Relaxed structures from a DFT study of the reaction Si-H + H2O → Si-OH + H2 of one molecule with one Si-H bond in hydrogenated amorphous silicon carbonitride (SiCN:H) with 21% H (modelled as Si46N32C26H28)

They can include metastable forms, forms that only their symmetry keeps from distorting, and reference structures, such as a clean host or a free molecule. Many lattices were held, and may come from another functional. Learned potentials proposed many of the starting structures, and made any amorphous part.

A cell of the film after the reaction, with the volatile product taken out (26 C, 28 H, 32 N, 1 O and 46 Si atoms), relaxed in r2SCAN+rVV10:
133
Lattice="11.2786 -0.0256 -0.1867 -0.0251 11.1966 0.0234 -0.1869 0.023 10.8884" pbc="T T T"
N 6.576 1.104 0.214
Si 1.891 2.711 0.242
Si 3.643 5.775 0.306
H 0.136 6.176 0.255
Si 4.712 0.934 0.353
Si 7.059 5.485 0.501
C 0.841 1.174 0.63
Si 0.447 4.765 0.608
H 2.414 8.012 0.61
C 3.452 7.694 0.785
H 1.534 0.358 0.909
Si 9.097 3.017 0.932
N 7.673 3.954 1.025
C 2.295 4.469 1.045
Si 6.938 8.376 1.044
N 7.664 9.983 1.013
H 5.185 4.175 1.079
C 5.254 5.282 1.147
N 10.442 4.061 1.413
N 7.779 6.878 1.422
H 10.541 10.407 1.393
Si 10.731 0.672 1.619
H 4.555 1.078 1.807
H 7.128 3.673 1.838
Si 7.504 0.259 1.873
C 8.958 1.424 1.965
N 5.764 8.564 2.277
H 2.56 1.326 2.381
Si 4.065 8.245 2.457
Si 2.632 3.969 2.812
Si 5.19 5.508 3.018
C 2.719 2.114 3.109
Si 10.497 4.55 3.069
Si 8.127 6.457 3.11
H 9.449 9.036 3.301
N 9.863 6.141 3.393
N 3.388 9.62 3.406
C -0.047 1.087 3.514
N 6.948 5.171 3.499
N 4.189 6.917 3.514
H 3.65 1.919 3.636
Si 9.568 1.829 3.714
N 4.077 4.385 3.714
C 6.738 10.848 3.684
C 0.997 4.205 3.764
Si 6.563 8.9 3.788
N 9.324 3.547 3.908
Si 1.17 2.314 4.084
C 10.043 9.045 4.227
Si 4.754 10.474 4.31
H 7.076 2.78 4.49
C 7.617 7.566 4.495
Si 10.755 10.788 4.53
Si 7.777 4.066 4.607
Si 10.593 7.246 4.572
Si 2.543 9.668 5.036
H 5.523 3.004 5.144
C 5.387 8.962 5.141
C 9.404 0.759 5.226
N 0.902 6.885 5.174
Si 4.318 7.455 5.15
Si 1.185 5.184 5.303
Si 7.689 0.077 5.374
H 5.912 1.277 5.375
Si 4.195 4.682 5.443
C 3.661 0.017 5.523
H 10.542 3.805 5.453
Si 8.807 8.461 5.595
N 5.17 6.061 5.742
C 0.959 10.466 5.681
N 1.335 2.161 5.79
H 4.101 2.475 5.918
Si 6.824 6.439 5.987
Si 2.047 0.67 6.122
N 6.586 1.139 6.126
C 4.941 3.177 6.056
C 11.103 4.46 6.136
N 2.703 5.055 6.144
C 2.954 8.2 6.133
N 9.775 7.097 6.184
C 7.859 4.925 6.345
C 7.912 9.8 6.533
Si 6.238 9.072 6.719
Si 9.68 5.421 6.824
Si 1.426 7.478 6.799
H 3.554 8.613 6.954
Si 9.765 1.072 7.05
Si 0.704 3.075 7.104
Si 5.904 2.231 7.298
Si 4.022 11.065 7.33
N 6.68 7.52 7.353
Si 0.584 10.288 7.542
H 8.437 1.333 7.571
N 5.099 9.82 7.712
N 10.753 2.24 7.8
N 0.587 8.625 7.771
N 10.243 10.772 7.829
Si 2.617 5.035 7.923
C 2.183 0.199 7.955
N 1.381 6.216 7.993
H 11.095 8.213 8.127
C 4.643 1.335 8.207
C 2.141 3.305 8.214
Si 8.658 10.076 8.228
Si 7.729 4.447 8.279
N 9.454 4.64 8.444
N 6.987 2.851 8.511
H 5.315 9.757 8.693
Si 2.968 1.756 8.776
H 2.786 9.515 8.832
H 1.21 6.635 8.904
H 5.136 0.825 9.033
H 4.334 6.425 8.969
Si 7.18 7.533 9.009
N 8.684 8.5 9
Si 10.205 3.222 9.124
H 1.599 3.596 9.123
N 7.611 11.136 9.248
C 3.801 5.518 9.293
H 5.974 5.726 9.263
O 3.106 8.7 9.256
H 4.528 4.691 9.353
C 7.047 5.728 9.505
Si 7.535 1.645 9.714
H 9.14 8.527 9.916
N 9.039 2.44 10.183
C 6.079 8.471 10.199
N 0.325 3.619 10.25
Si 4.223 8.828 10.447
H 0.353 0.948 10.482
N 3.181 1.912 10.521
Si 6.507 10.423 10.477
N 4.676 10.516 10.732

A cell of the film after the reaction, with the volatile product taken out (26 C, 28 H, 32 N, 1 O and 46 Si atoms), relaxed in r2SCAN+rVV10:
133
Lattice="11.2786 -0.0256 -0.1867 -0.0251 11.1966 0.0234 -0.1869 0.023 10.8884" pbc="T T T"
N 6.578 1.092 0.211
Si 1.895 2.703 0.241
H 0.141 6.168 0.244
Si 4.711 0.917 0.346
Si 3.64 5.772 0.299
Si 7.062 5.48 0.498
C 0.844 1.168 0.631
Si 0.448 4.756 0.607
H 2.392 8.026 0.619
C 3.439 7.712 0.767
H 1.539 0.354 0.912
Si 9.097 3.011 0.932
N 7.671 3.947 1.022
C 2.296 4.466 1.043
Si 6.942 8.369 1.043
N 7.667 9.974 1.014
H 5.181 4.181 1.075
C 5.254 5.288 1.143
N 10.443 4.057 1.413
N 7.787 6.872 1.42
H 10.545 10.399 1.39
Si 10.735 0.663 1.619
H 4.552 1.051 1.8
H 7.131 3.673 1.841
Si 7.507 0.251 1.873
C 8.963 1.417 1.965
N 5.764 8.555 2.273
H 2.568 1.326 2.377
Si 4.062 8.251 2.452
Si 2.637 3.968 2.81
Si 5.192 5.511 3.015
C 2.725 2.113 3.106
Si 10.501 4.545 3.07
Si 8.133 6.454 3.108
H 9.457 9.031 3.293
N 9.869 6.136 3.399
N 3.387 9.619 3.409
C -0.039 1.074 3.514
N 6.952 5.17 3.494
N 4.183 6.917 3.506
H 3.654 1.918 3.635
Si 9.575 1.82 3.715
N 4.083 4.384 3.709
C 6.743 10.842 3.683
C 1.002 4.205 3.764
Si 6.565 8.897 3.783
N 9.328 3.539 3.904
Si 1.175 2.309 4.079
C 10.05 9.04 4.218
Si 4.753 10.47 4.322
H 7.075 2.781 4.492
C 7.625 7.563 4.493
Si 10.764 10.778 4.536
Si 7.781 4.063 4.603
Si 10.602 7.247 4.572
Si 2.546 9.661 5.045
H 5.511 2.983 5.139
Si 4.321 7.451 5.146
C 5.392 8.955 5.137
C 9.412 0.75 5.225
N 0.909 6.889 5.184
Si 1.19 5.183 5.306
Si 7.696 0.072 5.372
H 5.912 1.26 5.374
H 10.542 3.802 5.447
Si 4.203 4.676 5.438
Si 8.815 8.461 5.59
C 3.632 11.198 5.564
N 5.178 6.056 5.729
C 0.956 10.442 5.703
N 1.331 2.154 5.783
H 4.09 2.472 5.927
Si 6.83 6.437 5.983
Si 2.044 0.665 6.127
N 6.597 1.138 6.118
C 4.939 3.167 6.054
C 11.104 4.454 6.132
N 2.713 5.055 6.142
C 2.965 8.191 6.14
N 9.798 7.111 6.197
C 7.869 4.926 6.34
C 7.925 9.794 6.529
Si 6.25 9.071 6.713
Si 9.686 5.419 6.823
Si 1.44 7.472 6.813
Si 9.776 1.049 7.05
H 3.563 8.61 6.961
Si 0.702 3.064 7.1
Si 5.902 2.214 7.294
N 6.687 7.516 7.348
Si 3.992 11.032 7.367
H 8.446 1.296 7.573
Si 0.624 10.292 7.578
N 5.143 9.844 7.704
N 10.751 2.229 7.797
N 10.26 10.745 7.827
Si 2.624 5.016 7.918
N 0.705 8.624 7.911
C 2.173 0.218 7.956
N 1.374 6.183 7.978
C 4.64 1.325 8.208
C 2.138 3.297 8.21
Si 8.667 10.064 8.228
Si 7.733 4.437 8.274
H -0.154 8.261 8.332
N 9.46 4.635 8.442
N 6.994 2.838 8.503
H 5.345 9.756 8.685
Si 2.968 1.752 8.773
H 1.069 6.508 8.891
H 5.138 0.829 9.039
H 4.346 6.397 8.967
Si 7.185 7.523 9.004
N 8.691 8.487 8.999
Si 10.207 3.212 9.122
H 1.597 3.595 9.118
H 2.319 8.599 9.109
O 3.293 8.644 9.097
C 3.805 5.497 9.291
H 5.977 5.713 9.259
N 7.623 11.124 9.252
H 4.521 4.661 9.363
C 7.05 5.717 9.5
Si 7.538 1.634 9.71
H 9.133 8.522 9.923
N 9.041 2.434 10.182
N 0.327 3.611 10.248
C 6.087 8.457 10.198
Si 4.237 8.81 10.418
H 0.359 0.942 10.482
N 3.182 1.905 10.52
Si 6.511 10.415 10.477
N 4.679 10.501 10.72

A cell of the film with the gas or its products, at a minimum along the reaction's path (26 C, 30 H, 32 N, 1 O and 46 Si atoms), relaxed in r2SCAN+rVV10:
135
Lattice="11.2932 -0.0652 0.0186 -0.0687 11.1147 0.2766 0.0202 0.2723 11.0325" pbc="T T T"
N 8.757 1.552 0.215
C 5.423 1.417 0.442
Si 1.403 2.748 0.499
N 8.198 5.81 0.457
N 2.613 10.968 0.54
Si 6.881 9.123 0.674
C 5.193 9.801 0.723
Si 9.831 2.852 0.814
C 4.484 4.47 0.873
Si 2.863 5.448 0.931
N 11.022 10.861 0.902
H 10.812 7.322 1.008
N 11.14 6.383 1.226
Si 4.263 8.221 1.182
H 9.155 8.94 1.3
C 8.488 9.819 1.323
C 5.933 7.324 1.439
N 0.037 2.32 1.51
Si 4.503 2.715 1.522
C 2.749 2.229 1.596
Si 5.669 0.096 1.78
Si 2.731 0.431 1.935
Si 5.57 5.371 1.967
H 10.528 4.269 2.141
Si 8.311 5.345 2.141
Si 11.253 0.608 2.19
C 9.522 3.917 2.303
N 6.927 4.374 2.343
H 2.42 2.722 2.521
N 7 0.303 2.694
N 3.465 8.319 2.74
C 2.192 5.75 2.844
Si 0.329 6.228 2.835
N 1.376 0.092 2.938
Si 8.403 10.693 3.028
N 7.984 6.83 3.1
C 4.141 11.105 3.143
C 4.995 2.74 3.345
Si 6.262 7.33 3.325
C 9.873 0.741 3.364
H 11.152 4.903 3.391
C 4.969 5.98 3.539
Si 9.723 2.62 3.677
Si 6.776 3.238 3.659
Si 3.409 6.872 3.696
H 1.694 3.198 3.945
Si 4.066 9.459 3.881
C 10.68 7.294 4.08
N 5.733 8.808 4.146
H 11.128 8.297 4.154
Si 4.529 1.165 4.279
N 8.146 2.548 4.322
Si 2.117 4.556 4.326
Si 4.763 4.33 4.376
Si 8.813 7.607 4.397
C 8.55 9.552 4.582
Si 1.719 11.022 4.923
N 6.272 4.154 4.998
N 2.794 9.643 5.102
Si 6.732 9.847 5.176
C 5.838 0.324 5.348
C 2.931 1.232 5.299
H 2.507 2.223 5.421
N 10.445 3.025 5.373
N 1.003 5.197 5.378
Si 9.649 10.97 5.355
N 3.483 4.447 5.467
N 3.386 7.134 5.487
H 6.628 1.041 5.585
Si -0.016 6.573 5.617
N 7.829 6.792 5.673
Si 8.792 2.637 5.922
H 0.214 0.953 6.015
Si 6.985 5.235 6.003
C 0.143 11.006 5.978
H 3.178 0.889 6.317
Si 2.541 8.424 6.302
N 8.858 0.88 6.405
Si 0.182 4.11 6.421
H 7.542 7.48 6.382
H 6.821 9.291 6.527
N 8.117 4.08 6.59
Si 3.821 5.825 6.579
C 0.812 7.875 6.593
H 5.302 11.192 6.594
H 0.056 8.632 6.806
H 0.306 10.462 6.916
C 10.606 5.539 7.127
N 5.599 5.668 7.052
Si 9.156 4.696 7.751
Si 0.745 6.562 7.891
H 9.32 8.05 7.937
H 9.228 8.789 7.863
N 1.099 3.609 7.963
O 6.462 7.945 7.986
Si 8.808 1.073 8.139
C 2.616 6.014 8.108
C 3.092 8.848 8.105
H 4.191 8.892 8.193
C 9.597 2.787 8.338
H 2.731 9.865 8.32
H 4.479 3.376 8.387
Si 6.467 6.368 8.355
H 6.419 0.992 8.536
N 8.105 5.696 8.7
H 6.746 8.517 8.736
N 7.277 1.207 9.041
Si 2.435 4.421 8.992
H 4.267 0.38 9.157
H 8.966 2.906 9.222
Si 11.214 3.036 9.166
N 4.099 3.793 9.242
H 10.393 10.619 9.196
Si 2.505 7.523 9.368
N 9.543 11.083 9.512
C 0.604 7.194 9.586
H 0.993 10.636 9.612
H 11.231 7.995 9.708
N 5.825 6.175 9.915
H 8.336 8.663 9.944
N 0.997 2.078 10.101
Si 8.36 4.917 10.232
N 6.962 3.786 10.343
Si 5.338 4.525 10.273
N 7.397 8.525 10.309
C 10.223 4.338 10.415
Si 1.151 0.399 10.525
Si 4.352 0.334 10.64
Si 7.104 2.082 10.57
H 4.277 6.977 10.573
C 1.716 4.737 10.839
Si 0.173 5.8 10.781
Si 6.89 7.032 10.999
C 3.347 7.364 11.043
Si 9.433 11.324 11.259

A cell of the film after the reaction, with the volatile product taken out (26 C, 28 H, 32 N, 1 O and 46 Si atoms), relaxed in r2SCAN+rVV10:
133
Lattice="11.2932 -0.0652 0.0186 -0.0687 11.1147 0.2766 0.0202 0.2723 11.0325" pbc="T T T"
N 8.757 1.548 0.215
C 5.425 1.416 0.445
Si 1.403 2.747 0.498
N 8.198 5.809 0.458
N 2.614 10.967 0.541
Si 6.882 9.124 0.674
C 5.193 9.8 0.724
Si 9.831 2.849 0.814
C 4.485 4.471 0.871
Si 2.863 5.447 0.93
N 11.022 10.859 0.902
H 10.815 7.319 1.007
N 11.139 6.379 1.225
Si 4.262 8.221 1.181
H 9.155 8.938 1.3
C 8.489 9.818 1.324
C 5.933 7.324 1.437
N 0.038 2.319 1.509
Si 4.504 2.716 1.523
C 2.751 2.23 1.596
Si 5.669 0.094 1.783
Si 2.731 0.432 1.936
Si 5.569 5.372 1.966
H 10.526 4.266 2.143
Si 8.31 5.344 2.142
Si 11.252 0.607 2.19
C 9.52 3.914 2.303
N 6.926 4.373 2.342
H 2.42 2.724 2.52
N 6.999 0.295 2.7
N 3.463 8.32 2.739
C 2.192 5.748 2.842
Si 0.329 6.224 2.834
N 1.375 0.094 2.937
Si 8.405 10.691 3.029
N 7.981 6.828 3.102
C 4.14 11.105 3.144
C 4.995 2.742 3.347
Si 6.261 7.331 3.323
C 9.873 0.74 3.365
H 11.152 4.899 3.391
C 4.967 5.982 3.537
Si 9.721 2.618 3.678
Si 6.776 3.24 3.66
Si 3.406 6.873 3.694
H 1.698 3.197 3.947
Si 4.063 9.458 3.881
C 10.68 7.29 4.078
N 5.73 8.808 4.146
H 11.131 8.292 4.153
Si 4.527 1.166 4.281
N 8.144 2.546 4.324
Si 2.119 4.555 4.327
Si 4.763 4.333 4.377
Si 8.814 7.607 4.397
C 8.551 9.55 4.581
Si 1.716 11.024 4.923
N 6.275 4.163 4.994
N 2.788 9.643 5.101
Si 6.731 9.85 5.17
C 5.836 0.326 5.348
C 2.929 1.232 5.3
H 2.506 2.223 5.424
N 10.443 3.022 5.372
N 1.003 5.195 5.378
Si 9.648 10.968 5.356
N 3.485 4.449 5.469
N 3.377 7.135 5.487
H 6.628 1.043 5.579
Si -0.022 6.568 5.617
N 7.843 6.792 5.678
Si 8.791 2.634 5.925
H 0.213 0.953 6.016
Si 6.99 5.238 6.004
C 0.142 11.006 5.978
H 3.177 0.887 6.318
Si 2.53 8.425 6.301
N 8.856 0.877 6.405
Si 0.183 4.106 6.42
H 7.568 7.477 6.394
H 6.82 9.296 6.52
N 8.113 4.076 6.593
Si 3.821 5.828 6.579
C 0.799 7.875 6.598
H 5.304 11.197 6.597
H 0.033 8.624 6.819
H 0.307 10.462 6.914
C 10.606 5.531 7.126
N 5.602 5.676 7.051
Si 9.156 4.692 7.752
Si 0.74 6.556 7.891
N 1.1 3.605 7.963
O 6.5 7.945 7.98
Si 8.807 1.065 8.139
C 2.614 6.015 8.107
C 3.089 8.846 8.103
H 4.189 8.88 8.185
C 9.598 2.78 8.337
H 2.738 9.867 8.32
H 4.481 3.383 8.383
Si 6.477 6.369 8.355
H 6.418 0.993 8.537
N 8.108 5.691 8.703
H 6.77 8.52 8.731
N 7.277 1.203 9.043
Si 2.435 4.42 8.991
H 4.268 0.381 9.158
H 8.963 2.904 9.217
Si 11.215 3.033 9.166
N 4.101 3.795 9.24
H 10.395 10.617 9.195
Si 2.501 7.523 9.367
N 9.54 11.07 9.511
C 0.598 7.19 9.585
H 0.994 10.634 9.613
H 11.221 7.988 9.703
N 5.827 6.178 9.913
H 8.342 8.667 9.948
N 0.998 2.076 10.102
Si 8.361 4.914 10.233
N 6.962 3.785 10.345
Si 5.339 4.527 10.271
N 7.402 8.525 10.311
C 10.224 4.334 10.416
Si 1.151 0.398 10.526
Si 4.353 0.334 10.642
Si 7.105 2.08 10.571
H 4.275 6.978 10.571
C 1.716 4.736 10.838
Si 0.171 5.797 10.78
Si 6.893 7.033 10.999
C 3.345 7.364 11.042
Si 9.433 11.32 11.258
